Relaxed structures from a DFT study of these cases:
- MoOCl4 adsorbed on a full inhibitor layer of trimethoxy(propyl)silane (bound by Si(nPr)(OMe)3 + H* → SiC5H13O2* + CH4O; 2.8 per nm²) on amorphous SiO2 with 4.1 OH per nm²
- the reaction O-[C5H13O2Si]* + MoOCl4 → O-MoOCl3* + [C5H13O2Si]Cl at a full inhibitor layer of trimethoxy(propyl)silane (bound by Si(nPr)(OMe)3 + H* → SiC5H13O2* + CH4O; 2.8 per nm²) on amorphous SiO2 with 4.1 OH per nm²
- the reaction O-H* + MoOCl4 → O-MoOCl3* + HCl at a full inhibitor layer of trimethoxy(propyl)silane (bound by Si(nPr)(OMe)3 + H* → SiC5H13O2* + CH4O; 2.8 per nm²) on amorphous SiO2 with 4.1 OH per nm²
- MoOCl4 adsorbed on a full inhibitor layer of trimethoxy(propyl)silane (bound by Si(nPr)(OMe)3 + H* → SiC5H13O2* + CH4O; 2.8 per nm²), less one molecule per cell, on amorphous SiO2 with 4.1 OH per nm²
- the reaction O-H* + MoOCl4 → O-MoOCl3* + HCl at a full inhibitor layer of trimethoxy(propyl)silane (bound by Si(nPr)(OMe)3 + H* → SiC5H13O2* + CH4O; 2.8 per nm²), less one molecule per cell, on amorphous SiO2 with 4.1 OH per nm²
- the reaction O-[C5H13O2Si]* + MoOCl4 → O-MoCl4(O[C5H13O2Si])* at a full inhibitor layer of trimethoxy(propyl)silane (bound by Si(nPr)(OMe)3 + H* → SiC5H13O2* + CH4O; 2.8 per nm²), less one molecule per cell, on amorphous SiO2 with 4.1 OH per nm²

They can include metastable forms and reference structures, such as a clean host or a free molecule. Learned potentials proposed many of the starting structures, and made any amorphous part.

A slab (C20H60O68Si33), relaxed in r2SCAN+rVV10 with the first 34 atoms held:
181
Lattice="12.0481 0 0 -0.1842 12.0409 0 0 0 30" pbc="T T F"
H 6.495 8.504 6
H 1.397 2.37 6.221
H 5.891 4.253 6.189
H 11.44 11.547 6.235
O 0.269 11.591 6.618
O 0.771 2.226 6.933
O 8.161 3.645 7.092
H 10.633 4.226 7.212
Si 6.606 3.958 7.436
Si 6.571 8.685 7.449
Si 0.771 0.764 7.654
O 7.192 10.182 7.744
H 2.94 4.14 7.884
Si 9.444 3.98 8.027
O 5.941 2.668 8.148
O 7.549 7.546 8.092
O 5.076 8.57 8.086
O 2.237 0.405 8.21
O 6.488 5.182 8.481
O 9.145 0.083 8.704
O 11.695 0.874 8.784
O 9.067 5.368 8.81
O 3.884 10.753 8.875
O 9.703 2.679 8.951
Si 7.654 6.183 8.968
Si 7.948 10.878 9.001
Si 3.326 0.06 9.346
Si 10.2 1.178 9.301
Si 4.285 9.267 9.312
O 8.806 9.659 9.647
O 2.968 8.441 9.835
O 6.863 11.426 10.101
O 5.329 9.28 10.562
O 2.308 11.819 10.685
Si 3.019 4.304 9.332
O 3.021 5.897 9.485
O 4.472 1.163 9.664
Si 5.365 2.514 9.663
O 4.384 3.743 9.992
O 1.803 3.608 10.151
O 7.308 6.465 10.518
Si 2.847 7.03 10.593
O 6.552 2.629 10.778
O 10.346 1.09 10.901
Si 9.201 9.471 11.213
O 1.409 6.787 11.312
O 10.682 10.023 11.463
O 11.746 3.273 11.562
O 4.124 7.052 11.609
Si 1.317 3.328 11.672
O 9.02 7.959 11.725
Si 7.115 11.474 11.715
O 9.061 3.168 11.825
Si 10.482 2.339 11.92
Si 4.979 8.413 11.924
O 7.959 0.858 12.033
Si 7.603 2.425 11.993
Si 7.673 7.082 11.965
Si 1.992 0.308 12.121
O 8.178 10.345 12.097
O 1.982 1.939 12.213
O 0.301 11.856 12.321
O 6.412 7.969 12.524
O 1.737 4.575 12.653
Si 1.191 6.114 12.782
Si 11.415 10.628 12.767
O 5.899 11.298 12.774
O 4.005 9.293 12.87
O 7.981 5.944 13.042
O 0.273 9.389 13.279
O 2.723 11.642 13.254
O 10.738 1.826 13.414
O 11.747 6.066 13.419
O 7.07 2.782 13.476
H 9.348 3.898 13.668
O 1.944 7.198 13.75
O 10.353 11.26 13.83
Si 3.343 10.311 13.944
Si 1.129 8.51 14.334
Si 5.918 11.329 14.421
Si 10.261 0.702 14.476
O 9.254 4.242 14.564
H 5.385 4.65 14.615
Si 8.553 5.706 14.552
O 8.717 1.037 14.808
H 4.437 3.149 14.774
O 6.182 0.807 14.927
Si 7.357 1.924 14.855
Si 11.29 6.518 14.942
O 9.713 6.815 14.872
H 4.682 7.766 14.873
O 2.276 9.509 14.866
O 7.04 10.356 15.049
O 4.49 10.79 14.957
H 3.662 4.719 15.05
C 4.59 4.157 15.177
H 2.049 1.668 15.323
O 0.057 7.884 15.366
H 0.783 2.902 15.576
O 7.398 5.776 15.659
H 10.078 9.737 15.691
O 11.109 0.847 15.813
H 7.061 6.659 15.93
O 11.687 5.407 16.035
C 4.839 7.761 15.953
C 1.601 2.355 16.052
O 7.225 2.844 16.145
H 4.63 6.758 16.33
O 6.2 8.055 16.252
H 2.368 3.06 16.372
H 4.163 8.476 16.421
Si 7.026 9.461 16.434
O 4.898 4.121 16.564
H 2.311 6.044 16.631
O 8.502 8.851 16.698
C 9.687 9.634 16.702
H 4.281 1.178 16.759
O 0.46 11.088 16.764
Si 12.033 0.511 17.1
H 9.504 10.632 17.117
O 1.138 1.656 17.205
H 2.016 9.849 17.242
Si 6.167 3.373 17.281
H 10.436 9.129 17.313
Si 0.163 5.51 17.59
H 6.237 11.514 17.596
H 9.095 0.713 17.714
C 2.003 5.79 17.654
C 1.24 10.421 17.75
C 4.357 1.44 17.819
H 9.5 6.85 17.798
H 2.505 4.839 17.87
C 6.445 10.476 17.882
H 7.829 4.989 17.967
H 3.506 2.067 18.089
O 5.585 2.09 18.12
H 4.332 10.104 18.128
H 9.798 2.212 18.249
O 11.689 4.105 18.234
H 5.571 6.067 18.317
H 0.615 9.732 18.327
H 4.308 0.52 18.402
O 11.509 6.769 18.364
H 3.583 7.02 18.441
H 2.023 7.817 18.405
H 1.726 11.125 18.436
C 9.66 1.164 18.538
C 7.016 4.48 18.49
H 7.316 10.533 18.55
C 2.516 6.867 18.622
C 11.028 0.472 18.661
C 10.122 6.771 18.694
H 5.341 8.813 18.742
C 5.259 9.903 18.675
H 10.694 11.467 18.957
C 6.07 5.512 19.117
H 9.846 5.867 19.243
H 7.473 3.865 19.274
H 9.927 7.641 19.324
H 11.607 0.927 19.471
H 7.486 7.109 19.47
H 0.884 3.168 19.596
C -0.048 3.74 19.568
H 7.833 1.477 19.675
H 5.275 4.997 19.668
C 8.836 1.069 19.816
H 11.191 3.116 19.95
C 6.778 6.498 20.037
H 8.728 0.027 20.13
C 2.317 6.522 20.092
C 5.168 10.481 20.082
H 5.138 11.573 20.062
H 0.049 4.612 20.223
H 2.741 5.542 20.326
H 1.257 6.506 20.352
H 6.069 7.173 20.523
H 9.315 1.607 20.639
H 4.278 10.124 20.606
H 2.804 7.257 20.736
H 6.043 10.191 20.67
H 7.336 5.977 20.82

A slab (C20Cl4H60MoO69Si33), relaxed in r2SCAN+rVV10 with the first 34 atoms held:
187
Lattice="12.0481 0 0 -0.1842 12.0409 0 0 0 30" pbc="T T F"
H 6.495 8.504 6
H 1.397 2.37 6.221
H 5.891 4.253 6.189
H 11.44 11.547 6.236
O 0.269 11.591 6.618
O 0.771 2.226 6.933
O 8.161 3.645 7.092
H 10.633 4.226 7.212
Si 6.606 3.958 7.436
Si 6.571 8.685 7.449
Si 0.771 0.764 7.654
O 7.192 10.182 7.744
H 2.94 4.14 7.884
Si 9.444 3.98 8.027
O 5.941 2.668 8.148
O 7.549 7.546 8.092
O 5.076 8.57 8.086
O 2.237 0.405 8.21
O 6.488 5.182 8.481
O 9.145 0.083 8.704
O 11.695 0.874 8.784
O 9.067 5.368 8.81
O 3.884 10.753 8.875
O 9.703 2.679 8.951
Si 7.654 6.183 8.968
Si 7.948 10.878 9.001
Si 3.326 0.06 9.346
Si 10.2 1.178 9.301
Si 4.285 9.267 9.312
O 8.806 9.659 9.647
O 2.968 8.441 9.835
O 6.863 11.426 10.101
O 5.329 9.28 10.562
O 2.308 11.819 10.685
Si 2.996 4.307 9.33
O 2.988 5.901 9.473
O 4.472 1.167 9.665
Si 5.352 2.526 9.657
O 4.363 3.749 9.986
O 1.781 3.61 10.149
O 7.361 6.433 10.552
Si 2.84 7.028 10.592
O 6.556 2.684 10.748
O 10.32 1.087 10.909
Si 9.235 9.484 11.21
O 1.41 6.782 11.331
O 10.725 10.017 11.456
O 11.765 3.242 11.616
O 4.136 7.035 11.583
Si 1.339 3.329 11.686
Si 7.119 11.463 11.705
O 9.071 3.169 11.821
O 9.014 7.981 11.759
Si 10.485 2.322 11.949
Si 4.955 8.418 11.912
Si 7.582 2.479 11.978
Si 7.665 7.105 11.997
Si 2.007 0.319 12.125
O 7.83 0.893 12.08
O 8.27 10.424 12.081
O 2.031 1.95 12.212
O 0.297 11.914 12.33
O 6.402 8.003 12.494
O 1.788 4.579 12.649
O 5.912 11.073 12.696
Si 1.245 6.118 12.817
O 3.929 9.262 12.829
Si 11.414 10.676 12.768
O 7.888 6.049 13.204
O 2.745 11.651 13.247
O 0.317 9.465 13.273
O 7.093 2.971 13.445
O 10.681 1.828 13.46
O 11.848 6.013 13.544
H 9.264 3.863 13.621
O 1.989 7.252 13.732
O 10.313 11.299 13.803
Si 3.362 10.312 13.926
Si 1.18 8.57 14.309
Si 5.924 11.323 14.324
O 6.025 0.873 14.428
Si 10.134 0.703 14.502
H 4.106 3.274 14.513
O 9.374 4.307 14.476
Si 8.633 5.774 14.617
Si 7.179 1.943 14.732
H 5.765 8.44 14.707
O 8.595 1.151 14.778
O 9.812 6.851 14.832
O 2.309 9.551 14.887
O 4.556 10.719 14.902
H 5.183 4.599 15.025
Si 11.39 6.582 15.028
O 7.139 10.641 15.103
H 3.424 4.756 15.211
C 4.261 4.059 15.262
O 0.111 7.984 15.348
H 1.319 2.092 15.418
H 9.745 9.098 15.376
H 3.252 1.015 15.602
H 5.829 6.888 15.552
C 5.83 7.968 15.684
H 0.102 3.321 15.836
O 10.854 0.8 15.912
H 9.459 3.743 15.917
O 7.732 5.689 15.958
O 6.791 2.655 16.114
H 10.795 10.309 16.117
C 0.948 2.747 16.214
O 11.773 5.63 16.26
H 4.966 8.251 16.288
O 7.055 8.333 16.322
C 10.046 9.55 16.319
H 2.452 6.519 16.446
H 1.754 3.425 16.496
C 3.498 0.716 16.625
O 4.31 3.521 16.574
Si 7.388 9.933 16.588
O 0.625 11.438 16.747
H 3.147 11.69 16.721
O 4.862 0.969 16.915
H 10.479 8.789 16.96
O 8.936 10.143 16.985
Si 5.459 2.479 17.088
Si 11.83 0.592 17.201
H 1.966 9.971 17.211
H 2.839 1.244 17.315
Cl 9.424 3.707 17.264
O 0.566 2.008 17.372
C 2.292 6.197 17.483
O 9.471 6.875 17.495
H 4.403 10.167 17.503
H 2.85 5.258 17.584
Si 0.465 5.951 17.719
C 1.157 10.516 17.694
H 6.33 11.77 17.774
Mo 8.091 6.019 17.853
Cl 5.761 5.745 17.993
H 0.398 9.795 18.004
C 6.446 10.703 17.974
H 3.876 7.507 18.119
O -0.103 7.364 18.293
C 5.093 10.101 18.35
H 9.002 0.901 18.402
C 2.865 7.256 18.437
H 2.273 8.169 18.36
H 5.227 9.037 18.564
H 1.561 11.028 18.573
O 0.01 4.724 18.67
H 10.516 11.114 18.682
C 10.981 0.129 18.775
H 7.124 10.619 18.831
C 5.864 2.619 18.878
H 6.618 3.373 19.092
C 9.75 0.929 19.202
H 6.296 1.654 19.174
H 10.016 1.981 19.334
Cl 7.609 7.799 19.324
H 4.132 3.811 19.352
H 1.759 3.881 19.422
H 10.492 8.313 19.384
H 4.276 11.836 19.354
C 11.341 7.645 19.543
H 11.738 0.167 19.57
H 3.873 2.092 19.566
C 4.478 10.783 19.564
C 4.606 2.894 19.715
C 0.708 4.031 19.687
H 0.243 3.053 19.805
Cl 8.579 4.881 19.807
C 2.908 6.807 19.89
H 3.541 10.306 19.861
H 3.502 5.897 20.003
H 10.977 6.735 20.027
H 0.017 8.139 20.198
H 1.907 6.602 20.28
H 5.16 10.737 20.418
H 8.675 11.387 20.387
C 9.141 0.397 20.493
H 3.36 7.573 20.524
H 0.652 4.576 20.633
H 8.25 0.961 20.777
C 4.919 3.039 21.198
H 9.856 0.464 21.317
H 5.619 3.862 21.359
H 5.378 2.129 21.591
H 4.018 3.241 21.782

A slab (C20Cl3H59MoO69Si33), relaxed in r2SCAN+rVV10 with the first 34 atoms held:
185
Lattice="12.0481 0 0 -0.1842 12.0409 0 0 0 30" pbc="T T F"
H 6.495 8.504 6
H 1.397 2.37 6.221
H 5.891 4.253 6.189
H 11.44 11.547 6.236
O 0.269 11.591 6.618
O 0.771 2.226 6.933
O 8.161 3.645 7.092
H 10.633 4.226 7.212
Si 6.606 3.958 7.436
Si 6.571 8.685 7.449
Si 0.771 0.764 7.654
O 7.192 10.182 7.744
H 2.94 4.14 7.884
Si 9.444 3.98 8.027
O 5.941 2.668 8.148
O 7.549 7.546 8.092
O 5.076 8.57 8.086
O 2.237 0.405 8.21
O 6.488 5.182 8.481
O 9.145 0.083 8.704
O 11.695 0.874 8.784
O 9.067 5.368 8.81
O 3.884 10.753 8.875
O 9.703 2.679 8.951
Si 7.654 6.183 8.968
Si 7.948 10.878 9.001
Si 3.326 0.06 9.346
Si 10.2 1.178 9.301
Si 4.285 9.267 9.312
O 8.806 9.659 9.647
O 2.968 8.441 9.835
O 6.863 11.426 10.101
O 5.329 9.28 10.562
O 2.308 11.819 10.685
Si 3.003 4.308 9.329
O 3.001 5.901 9.473
O 4.471 1.166 9.665
Si 5.353 2.524 9.654
O 4.367 3.748 9.988
O 1.786 3.609 10.143
O 7.38 6.421 10.562
Si 2.838 7.028 10.59
O 6.565 2.678 10.728
O 10.333 1.091 10.905
Si 9.22 9.488 11.213
O 1.402 6.772 11.316
O 10.709 10.024 11.453
O 11.767 3.258 11.601
O 4.125 7.043 11.593
Si 1.339 3.328 11.677
Si 7.115 11.484 11.706
O 9.079 3.182 11.797
O 9.028 7.983 11.76
Si 10.489 2.333 11.936
Si 4.968 8.412 11.915
Si 7.595 2.486 11.953
Si 7.69 7.094 12.011
Si 2 0.314 12.121
O 7.87 0.904 12.054
O 8.226 10.401 12.085
O 2.02 1.945 12.206
O 0.296 11.897 12.33
O 6.409 7.98 12.494
O 1.794 4.574 12.644
O 5.888 11.194 12.71
Si 1.237 6.109 12.802
Si 11.4 10.67 12.767
O 3.982 9.278 12.857
O 7.962 6.081 13.243
O 2.734 11.647 13.244
O 0.28 9.451 13.301
O 10.699 1.825 13.437
O 7.07 2.98 13.403
O 11.839 5.997 13.534
H 9.254 3.884 13.603
O 1.98 7.245 13.713
O 10.287 11.298 13.778
Si 3.367 10.323 13.933
Si 1.169 8.553 14.311
Si 5.897 11.426 14.341
Si 10.126 0.709 14.47
O 6.014 0.967 14.544
O 9.292 4.202 14.515
O 8.59 1.148 14.728
Si 7.226 2.017 14.73
H 4.045 3.464 14.721
Si 8.663 5.687 14.658
H 5.727 8.493 14.69
H 5.344 4.664 14.923
O 2.314 9.532 14.871
O 4.53 10.804 14.92
H 1.415 1.929 15.039
O 9.867 6.702 15.037
Si 11.463 6.49 15.068
O 7.122 10.717 15.083
H 0.147 3.161 15.282
C 4.409 4.287 15.346
H 3.669 5.089 15.334
H 9.741 9.096 15.302
O 0.13 7.932 15.365
H 3.492 1.146 15.647
H 5.742 6.991 15.613
C 1.018 2.682 15.731
C 5.748 8.079 15.694
O 10.832 0.758 15.887
H 1.791 3.433 15.899
O 7.669 5.735 15.964
O 6.944 2.793 16.105
H 10.835 10.248 16.079
O -0.028 5.512 16.215
H 4.859 8.399 16.243
C 10.049 9.519 16.258
O 6.942 8.465 16.36
H 2.445 6.974 16.582
Si 7.396 10.033 16.563
O 0.725 11.49 16.644
C 3.629 0.999 16.722
O 4.592 3.875 16.698
H 10.432 8.727 16.893
O 8.964 10.16 16.917
O 0.678 2.108 16.989
H 3.231 12 16.95
Si 11.951 0.678 17.058
O 4.966 1.264 17.107
Si 5.668 2.731 17.153
H 2.069 10.038 17.153
H 2.929 1.635 17.265
Cl 9.49 4.272 17.641
H 3.051 5.666 17.572
C 2.336 6.497 17.563
H 4.501 10.324 17.565
C 1.199 10.531 17.582
Si 0.589 5.877 17.714
Mo 8.015 5.988 17.823
H 0.433 9.773 17.778
H 6.454 11.921 17.795
O 8.9 7.377 17.852
C 6.555 10.85 17.991
Cl 5.814 6.306 18.277
O 11.645 7.054 18.258
H 9.336 1.379 18.377
H 3.638 8 18.405
C 5.201 10.273 18.406
H 1.495 10.996 18.528
H 2.327 3.683 18.551
H 5.329 9.21 18.636
C 11.211 0.37 18.719
O 0.462 4.611 18.718
C 2.696 7.512 18.662
H 1.944 8.305 18.68
H 10.624 11.389 18.686
H 7.261 10.754 18.825
C 6.232 2.885 18.898
H 6.726 1.923 19.103
H 6.998 3.637 19.086
C 10.108 1.339 19.153
H 10.519 2.35 19.224
C 1.486 3.781 19.242
H 4.617 0 19.381
H 1.066 2.79 19.412
H 12.007 0.353 19.474
C 11.382 7.391 19.612
C 4.601 10.986 19.609
H 4.27 2.358 19.652
H 4.636 4.068 19.731
H 10.414 7.89 19.655
C 5.069 3.074 19.88
H 3.647 10.541 19.904
H 0.099 8.073 19.995
Cl 8.245 5.641 20.149
H 3.569 6.116 20.077
C 2.815 6.905 20.053
H 1.85 4.186 20.19
H 11.345 6.498 20.241
H 1.87 6.467 20.385
H 8.84 12 20.427
C 9.477 0.952 20.483
H 5.274 10.932 20.469
H 8.701 1.662 20.777
H 3.103 7.662 20.787
H 10.227 0.929 21.279
C 5.502 2.909 21.33
H 5.889 1.902 21.504
H 6.294 3.619 21.579
H 4.671 3.074 22.019

A slab (C20H60O68Si33), relaxed in r2SCAN+rVV10 with the first 34 atoms held:
181
Lattice="12.0481 0 0 -0.1842 12.0409 0 0 0 30" pbc="T T F"
H 6.495 8.504 6
H 1.397 2.37 6.221
H 5.891 4.253 6.189
H 11.44 11.547 6.235
O 0.269 11.591 6.618
O 0.771 2.226 6.933
O 8.161 3.645 7.092
H 10.633 4.226 7.212
Si 6.606 3.958 7.436
Si 6.571 8.685 7.449
Si 0.771 0.764 7.654
O 7.192 10.182 7.744
H 2.94 4.14 7.884
Si 9.444 3.98 8.027
O 5.941 2.668 8.148
O 7.549 7.546 8.092
O 5.076 8.57 8.086
O 2.237 0.405 8.21
O 6.488 5.182 8.481
O 9.145 0.083 8.704
O 11.695 0.874 8.784
O 9.067 5.368 8.81
O 3.884 10.753 8.875
O 9.703 2.679 8.951
Si 7.654 6.183 8.968
Si 7.948 10.878 9.001
Si 3.326 0.06 9.346
Si 10.2 1.178 9.301
Si 4.285 9.267 9.312
O 8.806 9.659 9.647
O 2.968 8.441 9.835
O 6.863 11.426 10.101
O 5.329 9.28 10.562
O 2.308 11.819 10.685
Si 3.022 4.308 9.331
O 3.013 5.9 9.492
O 4.47 1.166 9.663
Si 5.365 2.516 9.664
O 4.388 3.75 9.989
O 1.809 3.603 10.144
O 7.306 6.467 10.516
Si 2.839 7.033 10.601
O 6.547 2.628 10.783
O 10.348 1.091 10.9
Si 9.197 9.475 11.215
O 1.4 6.791 11.323
O 11.747 3.287 11.537
O 10.674 10.03 11.47
O 4.117 7.057 11.614
Si 1.318 3.333 11.664
O 9.021 7.961 11.724
Si 7.114 11.481 11.718
O 9.062 3.179 11.793
Si 10.483 2.356 11.899
Si 4.982 8.412 11.929
O 7.959 0.864 12.041
Si 7.61 2.434 11.991
Si 7.679 7.077 11.962
Si 1.985 0.313 12.114
O 8.17 10.345 12.1
O 1.977 1.943 12.209
O 0.293 11.865 12.306
O 6.415 7.958 12.524
O 1.742 4.577 12.646
Si 1.189 6.113 12.796
Si 11.406 10.646 12.771
O 5.896 11.306 12.776
O 4.018 9.287 12.892
O 8.005 5.928 13.021
O 2.708 11.634 13.24
O 0.252 9.403 13.298
O 10.737 1.869 13.4
O 7.1 2.804 13.48
O 11.759 6.03 13.465
H 9.446 3.885 13.695
O 1.934 7.213 13.751
O 10.356 11.305 13.823
Si 3.332 10.314 13.943
Si 1.116 8.519 14.343
Si 5.902 11.358 14.423
Si 10.294 0.747 14.478
Si 8.554 5.68 14.538
O 9.276 4.226 14.579
H 5.33 4.729 14.576
O 8.753 1.073 14.843
H 4.528 3.157 14.801
O 6.205 0.836 14.911
Si 7.385 1.951 14.861
O 9.703 6.802 14.873
O 2.263 9.523 14.873
O 4.462 10.841 14.95
Si 11.281 6.503 14.977
H 4.377 7.642 15.023
H 3.616 4.651 15.06
O 6.992 10.38 15.092
H 1.707 1.985 15.204
C 4.597 4.185 15.176
H 9.684 9.347 15.193
O 0.051 7.876 15.373
O 7.376 5.725 15.614
O 11.202 0.909 15.774
H 6.966 6.597 15.816
H 2.736 0.692 15.876
C 2.227 1.635 16.103
O 11.629 5.427 16.118
C 4.726 7.705 16.055
O 6.126 7.988 16.07
O 7.232 2.86 16.16
C 9.55 9.579 16.247
H 2.975 2.376 16.385
Si 6.891 9.4 16.415
H 9.462 10.661 16.364
H 4.573 6.742 16.543
O 4.95 4.227 16.551
H 2.308 5.731 16.638
H 4.159 8.479 16.577
O 8.397 8.916 16.757
H 10.419 9.238 16.802
O 0.257 10.999 16.838
Si 0.014 0.519 17.096
O 1.323 1.487 17.192
H 4.936 1.177 17.261
Si 6.108 3.317 17.268
H 2.117 10.404 17.539
H 5.095 10.663 17.471
H 2.23 4.253 17.553
C 1.998 5.323 17.61
H 9.132 0.381 17.745
Si 0.153 5.488 17.66
H 0.812 9.2 17.652
H 9.847 7.2 17.828
C 1.054 10.259 17.756
C 6.047 10.253 17.826
H 8.662 4.826 17.902
C 5.353 1.818 18.048
H 6.656 11.125 18.092
H 7.435 6.076 18.198
O 11.367 4.298 18.411
O 11.85 6.914 18.383
H 6.166 1.24 18.504
O 6.794 4.121 18.492
C 7.812 5.106 18.529
H 3.895 5.791 18.497
C 11.057 0.845 18.609
H 10.937 1.933 18.596
H 3.467 2.682 18.642
C 9.672 0.192 18.681
C 2.838 5.975 18.717
H 2.692 7.06 18.692
C 10.518 7.317 18.684
H 5.217 8.505 18.806
H 0.865 10.558 18.793
H 9.585 11.144 18.763
H 3.274 0.206 18.954
H 10.535 8.371 18.964
C 4.282 2.113 19.101
H 7.701 8.311 19.111
C 5.809 9.387 19.075
H 11.633 0.617 19.513
H 10.115 6.74 19.522
H 8.147 5.189 19.566
C 3.712 0.846 19.724
H 8.651 1.797 19.717
C 8.846 0.729 19.844
C 11.354 4.12 19.819
C 7.093 8.939 19.765
H 5.198 9.955 19.783
H 7.878 0.226 19.924
H 4.704 2.755 19.88
H 7.705 9.8 20.047
H 0.149 3.5 20.137
H 10.426 3.615 20.091
C 2.53 5.46 20.116
H 4.494 0.275 20.232
H 2.589 4.369 20.152
H 11.402 5.074 20.353
H 1.529 5.757 20.435
H 2.929 1.07 20.453
H 6.873 8.373 20.671
H 9.37 0.592 20.793
H 3.242 5.851 20.845

A slab (C20Cl4H60MoO69Si33), relaxed in r2SCAN+rVV10 with the first 34 atoms held:
187
Lattice="12.0481 0 0 -0.1842 12.0409 0 0 0 30" pbc="T T F"
H 6.495 8.504 6
H 1.397 2.37 6.221
H 5.891 4.253 6.189
H 11.44 11.547 6.236
O 0.269 11.591 6.618
O 0.771 2.226 6.933
O 8.161 3.645 7.092
H 10.633 4.226 7.212
Si 6.606 3.958 7.436
Si 6.571 8.685 7.449
Si 0.771 0.764 7.654
O 7.192 10.182 7.744
H 2.94 4.14 7.884
Si 9.444 3.98 8.027
O 5.941 2.668 8.148
O 7.549 7.546 8.092
O 5.076 8.57 8.086
O 2.237 0.405 8.21
O 6.488 5.182 8.481
O 9.145 0.083 8.704
O 11.695 0.874 8.784
O 9.067 5.368 8.81
O 3.884 10.753 8.875
O 9.703 2.679 8.951
Si 7.654 6.183 8.968
Si 7.948 10.878 9.001
Si 3.326 0.06 9.346
Si 10.2 1.178 9.301
Si 4.285 9.267 9.312
O 8.806 9.659 9.647
O 2.968 8.441 9.835
O 6.863 11.426 10.101
O 5.329 9.28 10.562
O 2.308 11.819 10.685
Si 3.016 4.308 9.331
O 3.015 5.901 9.489
O 4.474 1.163 9.666
Si 5.365 2.517 9.665
O 4.38 3.744 9.99
O 1.795 3.611 10.14
O 7.311 6.47 10.513
Si 2.836 7.032 10.601
O 6.552 2.639 10.784
O 10.342 1.09 10.904
Si 9.195 9.482 11.214
O 1.395 6.775 11.317
O 10.669 10.056 11.448
O 11.752 3.261 11.571
O 4.116 7.055 11.612
Si 1.323 3.329 11.665
O 9.03 7.968 11.725
Si 7.109 11.484 11.719
O 9.071 3.164 11.845
Si 10.489 2.328 11.937
Si 4.993 8.403 11.923
O 7.951 0.87 12.045
Si 7.603 2.439 12.002
Si 7.692 7.074 11.959
Si 1.99 0.32 12.111
O 8.164 10.348 12.1
O 2.003 1.948 12.2
O 0.288 11.898 12.305
O 6.424 7.948 12.519
O 1.747 4.569 12.648
Si 11.415 10.658 12.745
Si 1.184 6.099 12.795
O 5.896 11.328 12.786
O 4.043 9.301 12.872
O 8.034 5.914 12.999
O 0.297 9.422 13.215
O 2.714 11.642 13.234
O 10.752 1.832 13.442
O 7.068 2.809 13.489
O 11.763 6.003 13.486
H 9.41 3.865 13.715
O 1.932 7.208 13.731
O 10.355 11.279 13.816
Si 3.348 10.318 13.92
Si 1.123 8.533 14.285
Si 5.9 11.369 14.434
Si 10.275 0.701 14.506
Si 8.55 5.686 14.53
O 9.257 4.219 14.598
O 8.732 1.082 14.826
O 2.29 9.498 14.82
O 6.181 0.847 14.942
Si 7.361 1.946 14.853
O 9.697 6.802 14.869
O 4.461 10.843 14.947
Si 11.28 6.538 14.979
H 4.424 7.695 14.954
H 2.456 1.513 15.086
H 0.901 2.389 15.058
O 7.005 10.407 15.097
O 0.022 7.942 15.298
H 9.696 9.399 15.25
O 7.351 5.743 15.578
C 1.771 2.134 15.671
H 6.976 6.623 15.812
O 11.116 0.78 15.863
H 2.281 3.063 15.936
C 4.759 7.711 15.992
O 6.149 8.014 16.05
O 7.186 2.879 16.173
O 11.673 5.553 16.196
C 9.565 9.6 16.311
H 4.613 6.72 16.422
Si 6.892 9.431 16.427
H 4.166 8.439 16.55
H 9.504 10.682 16.462
O 0.53 10.905 16.535
H 4.895 2.673 16.681
H 2.205 6.825 16.748
O 8.39 8.958 16.794
O 1.385 1.474 16.869
H 10.421 9.211 16.857
Si 0.194 0.355 16.967
H 4.127 1.132 17.108
H 2.459 10.38 17.1
H 2.42 5.203 17.354
H 1.188 9.157 17.383
C 1.426 10.22 17.415
H 5.037 10.636 17.424
C 4.461 2.096 17.492
O 8.99 4.305 17.561
C 1.994 6.184 17.613
Si 0.152 5.992 17.708
H 11.342 3.148 17.78
C 5.995 10.269 17.812
H 3.608 2.641 17.903
Mo 7.669 3.379 17.917
Cl 8.524 1.222 18.074
H 6.561 11.166 18.093
Cl 5.972 4.905 18.181
H 9.481 7.018 18.182
O 11.536 7.392 18.209
H 1.319 10.562 18.448
O 5.48 1.896 18.503
H 3.746 6.897 18.645
C 11.659 0.349 18.725
C 11.722 3.51 18.74
H 9.872 10.937 18.652
O 11.685 4.916 18.8
C 10.252 7.419 18.844
H 5.173 8.511 18.781
H 10.999 1.205 18.855
H 0.692 3.132 18.882
C 2.687 6.732 18.866
H 2.744 0.798 19.093
H 2.266 7.713 19.114
H 7.619 8.265 19.12
H 10.011 8.457 19.06
C 5.761 9.393 19.053
H 3.573 11.42 19.104
H 11.39 10.267 19.188
C 10.751 11.151 19.266
H 0.484 0.566 19.353
H 11.086 3.13 19.541
C 3.447 0.232 19.717
C 7.043 8.947 19.746
H 2.992 4.82 19.845
H 10.27 6.841 19.77
H 5.155 9.954 19.768
Si 4.883 1.373 19.972
H 7.676 9.809 19.971
C 2.579 5.808 20.073
Cl 7.987 3.442 20.217
H 1.541 5.67 20.381
H 6.819 8.438 20.685
C 10.309 11.347 20.711
H 1.519 11.5 20.719
H 9.787 0.137 20.787
Cl 6.454 0.468 20.933
O 4.307 2.595 20.857
H 3.135 6.211 20.921
H 3.232 9.739 21.023
C 2.54 11.792 20.988
H 5.368 4.362 21.072
H 9.821 10.453 21.106
H 11.162 11.576 21.356
H 2.62 0.588 21.685
C 4.946 3.56 21.681
C 3.203 10.61 21.683
H 4.227 10.834 21.983
H 5.742 3.101 22.271
H 4.19 3.974 22.348
H 2.645 10.328 22.578
